Relaxed crystal structures

SrCaLaBiO6 (P21), relaxed in HSE06:
{"group": "P2_1", "cell": {"a": 5.829, "b": 6.039, "c": 8.414, "beta": 89.9}, "sites": [["La", "2a", 0.7371, 0.057, -0.001], ["Sr", "2a", 0.762, 0.9544, 0.5024], ["Bi", "2a", 0.2463, 0.0004, 0.7508], ["Ca", "2a", 0.2491, 0.0028, 0.2558], ["O", "2a", 0.8646, 0.4539, 0.0098], ["O", "2a", 0.6501, 0.5484, 0.4813], ["O", "2a", 0.4368, 0.2812, 0.8236], ["O", "2a", 0.0787, 0.704, 0.703], ["O", "2a", 0.5337, 0.8105, 0.8168], ["O", "2a", 0.9484, 0.1778, 0.7141]]}
